Relaxed structures from a DFT study of the aqueous cleavage of the Si-Si bond of Si(SiH3)F2-SiH3 (a cluster model of silicon) by two HF; 3 further explicit waters, its parts already together

They can include metastable forms and fragments. Learned potentials proposed many of the starting structures.

The reactants' complex (4 F, 14 H, 3 O and 3 Si atoms, singlet), relaxed in B3LYP-D4 in a continuum of water:
24
pbc="F F F"
F -1.869 -3.463 -0.542
Si -0.792 -2.215 -0.451
F -0.504 -1.996 -2.045
Si 1.088 -3.102 0.639
Si -2.022 -0.415 0.425
F 0.869 -0.369 -0.316
F 0.639 3.207 1.371
O 1.478 0.999 1.788
O 0.734 1.173 -2.134
O -0.36 3.237 -1.143
H 0.863 -4.53 0.998
H 2.281 -3.021 -0.24
H 1.338 -2.344 1.891
H -1.447 -0.011 1.732
H -1.984 0.737 -0.509
H -3.442 -0.806 0.638
H 0.796 0.451 -1.326
H 0.99 2.251 1.568
H 1.248 0.429 0.999
H 1.024 0.596 2.545
H 0.174 0.797 -2.835
H 0.256 2.019 -1.764
H -0.038 3.272 -0.212
H -1.319 3.105 -1.076

The products' complex (4 F, 14 H, 3 O and 3 Si atoms, singlet), relaxed in B3LYP-D4 in a continuum of water:
24
pbc="F F F"
F 0.116 1.747 -0.49
Si -1.455 1.453 -0.928
F -1.94 2.855 -0.09
Si -2.981 0.174 0.316
Si 0.656 0.301 2.424
F -1.822 2.158 -2.363
F -0.899 0.052 -1.799
O 2.581 0.743 -1.238
O 0.092 -2.287 -0.909
O 2.506 -1.696 -0.627
H -4.355 0.457 -0.187
H -2.752 -1.291 0.213
H -2.946 0.555 1.752
H 1.986 0.563 1.825
H 0.836 -0.364 3.74
H -0.074 1.576 2.616
H -0.335 -2.48 -0.059
H 2.784 -1.792 0.301
H 2.701 0.86 -2.194
H -0.328 -1.453 -1.225
H 1.699 1.118 -1.035
H 1.489 -1.977 -0.701
H -0.123 -0.593 1.536
H 2.562 -0.678 -0.877

An intermediate (4 F, 14 H, 3 O and 3 Si atoms, singlet), relaxed in B3LYP-D4 in a continuum of water:
24
pbc="F F F"
F 1.546 -2.362 -0.787
Si 0.451 -1.442 -1.603
F 1.001 -1.931 -3.127
Si -1.719 -2.326 -1.728
Si 1.014 0.834 -1.752
F -0.884 2.763 1.768
F -0.173 -0.915 0.247
O -2.041 0.85 0.883
O 1.443 -0.538 2.11
O 1.614 1.925 2.29
H -1.937 -3.314 -0.636
H -1.997 -3.001 -3.025
H -2.714 -1.233 -1.559
H 1.665 1.185 -3.044
H 1.94 1.209 -0.649
H -0.213 1.666 -1.618
H 0.721 2.298 2.09
H -1.373 0.17 0.616
H -1.389 1.955 1.371
H -2.525 1.073 0.071
H 1.084 -0.899 2.94
H 0.775 -0.741 1.361
H 1.521 0.532 2.203
H 2.193 2.244 1.578

An intermediate (4 F, 14 H, 3 O and 3 Si atoms, singlet), relaxed in B3LYP-D4 in a continuum of water:
24
pbc="F F F"
F 1.311 2.914 1.469
Si 0.495 1.534 1.234
F 1.268 0.923 -0.036
Si 0.533 0.313 3.217
Si -1.753 -0.99 0.76
F -0.914 2.088 0.697
F 1.252 -1.737 -2.229
O 1.272 -2.059 0.108
O -0.693 -0.169 -2.593
O 0.197 2.192 -2.561
H 1.333 1.085 4.209
H 1.189 -0.987 2.967
H -0.848 0.16 3.72
H -2.4 -2.362 0.825
H -2.746 -0.218 1.599
H -2.311 -0.587 -0.612
H 1.276 -1.914 -1.145
H 0.373 2.528 -3.455
H 1.203 -3.003 0.335
H 0.421 -1.63 0.458
H 0.092 -0.806 -2.476
H -0.326 0.81 -2.58
H 1.057 2.204 -2.108
H -1.283 -0.291 -1.804
